Relaxed structures from a DFT study of Cl on O's site in amorphous In-Zn oxide (In:Zn = 2:1)

They can include metastable forms and reference structures, such as a clean host or a free molecule. Learned potentials proposed many of the starting structures, and made any amorphous part.

A periodic cell (In48O96Zn24), relaxed in r2SCAN:
168
Lattice="13.0828 0 0 0 13.0828 0 0 0 13.0828" pbc="T T T"
O 4.885 11.505 0.073
In 8.526 6.986 0.236
Zn 2.175 7.408 0.32
O 10.422 2.057 0.421
O 4.939 8.673 0.354
O 2.094 9.337 0.496
O 0.416 2.707 0.641
O 0.15 7.625 0.71
O 5.217 1.167 0.765
O 13.061 11.318 0.826
O 3.093 3.3 0.928
O 11.417 4.815 0.855
In 6.355 10.181 0.935
O 2.173 0.177 1.065
O 10.327 10.438 1.09
O 7.44 12.076 1.084
O 7.864 2.243 1.188
O 8.584 5.03 1.157
O 5.498 5.606 1.452
O 10.236 7.391 1.499
O 7.621 8.449 1.532
Zn 4.047 12.731 1.45
In 6.872 4.032 1.727
O 1.228 5.286 1.737
Zn 1.976 1.958 1.885
In 3.406 5.167 1.941
In 6.817 0.697 2.158
Zn 9.81 1.819 2.284
In 12.711 3.861 2.279
O 3.44 7.302 2.327
In 5.585 7.635 2.345
In 11.716 11.478 2.347
In 10.174 5.532 2.529
Zn 0.281 6.968 2.508
In 9.486 9.136 2.534
O 3.222 11.099 2.674
In 2.596 9.144 2.76
O 10.72 3.385 3.047
Zn 1.932 12.519 3.002
O 10.903 0.157 3.193
O 5.911 9.626 3.163
O 5.269 12.906 3.229
O 0.508 2.437 3.504
O 12.171 5.758 3.51
O 0.812 8.509 3.549
O 2.728 1.157 3.608
O 6.221 3.326 3.565
O 8.379 1.108 3.689
O 8.611 10.867 3.681
O 3.356 4.249 3.774
O 11.227 9.889 3.825
O 0.244 11.96 3.761
O 8.921 5.051 4.166
O 5.846 6.554 4.195
In 4.696 11.093 4.206
O 8.893 8.137 4.32
In 12.663 0.798 4.415
Zn 0.008 9.996 4.464
Zn 4.334 0.984 4.62
Zn 2.202 2.925 4.619
In 9.409 12.508 4.591
In 5.005 4.674 4.849
O 3.554 9.261 4.843
In 7.426 9.722 4.934
In 7.78 6.514 5.047
In 7.345 2.374 5.056
In 10.329 3.736 5.053
In 13.036 5.986 5.381
Zn 10.446 8.872 5.38
O 11.424 2.002 5.603
O 3.329 12.09 5.633
O 1.203 4.221 5.818
O 6.048 10.99 5.831
O 5.871 1.181 5.876
In 4.612 7.768 5.912
O 3.383 2.207 6.218
O 6.713 8.099 6.188
O 6.37 3.951 6.307
O 11.586 7.602 6.275
O 0.541 10.302 6.315
O 10.884 12.284 6.346
O 0.587 0.711 6.39
O 8.944 2.825 6.391
O 11.617 4.708 6.357
O 4.076 5.844 6.353
O 8.374 12.906 6.471
O 1.281 6.972 6.57
In 2.69 10.302 6.571
O 9.058 9.685 6.659
In 12.959 2.961 6.895
O 8.655 6.163 6.938
Zn 12.75 12.037 6.994
In 2.599 0.402 7.051
Zn 0.143 8.449 7.068
In 6.285 12.582 7.109
In 10.163 1.171 7.16
In 2.361 5.277 7.435
In 5.1 2.507 7.543
O 3.788 8.818 7.55
In 10.822 6.132 7.732
In 7.952 4.244 7.78
In 8.185 8.106 7.788
In 9.325 11.444 7.798
O 4.598 0.307 8.159
O 11.66 2.091 8.371
O 2.369 11.423 8.369
O 1.038 3.724 8.524
O 6.946 2.51 8.665
O 3.943 3.929 8.668
O 9.881 4.492 8.796
O 13.015 8.977 8.895
O 7.288 11.779 8.904
O 9.753 0.202 8.996
O 12.429 6.099 9.048
O 12.676 12.263 8.958
O 2.026 0.977 9.115
O 9.784 7.502 9.101
O 2.497 6.362 9.309
O 6.843 8.491 9.268
Zn 2.556 2.778 9.377
In 3.734 8.348 9.51
O 7.393 5.185 9.629
O 9.968 10.564 9.582
In 0.029 1.21 9.682
In 0.939 10.679 9.806
Zn 10.538 3.039 9.883
Zn 12.975 4.484 9.949
In 11.139 8.925 9.909
In 3.533 12.51 9.873
Zn 8.126 0.193 10.02
In 0.731 7.256 10.128
Zn 9.233 5.735 10.215
Zn 6.69 6.858 10.285
In 6.663 10.276 10.253
O 4.57 10.321 10.368
In 11.145 12.167 10.502
In 7.018 3.209 10.639
In 3.837 5.095 10.557
O 4.778 6.961 10.62
O 2.072 8.883 10.71
O 12.245 2.907 10.831
O 4.354 0.739 11.19
O 2.604 3.437 11.216
O 12.336 10.546 11.156
O 9.078 3.16 11.264
O 2.153 11.633 11.348
O 7.192 1.082 11.41
O 12.178 8.023 11.439
O 12.692 0.335 11.583
O 5.354 3.882 11.623
O 0.404 5.565 11.577
O 9.56 12.823 11.694
O 9.906 6.026 11.941
O 6.959 6.673 12.144
O 7.541 10.177 12.098
Zn 5.803 0.002 12.315
In 3.518 10.139 12.282
Zn 8.81 1.514 12.525
In 4.127 2.374 12.452
Zn 12.117 1.929 12.61
O 3.189 5.949 12.743
In 11.841 6.429 12.722
Zn 5.109 6.811 12.69
In 1.507 4.299 12.826
Zn 1.024 12.56 12.751
Zn 9.84 4.024 12.94
In 13.059 9.532 12.888
In 8.978 11.384 12.979
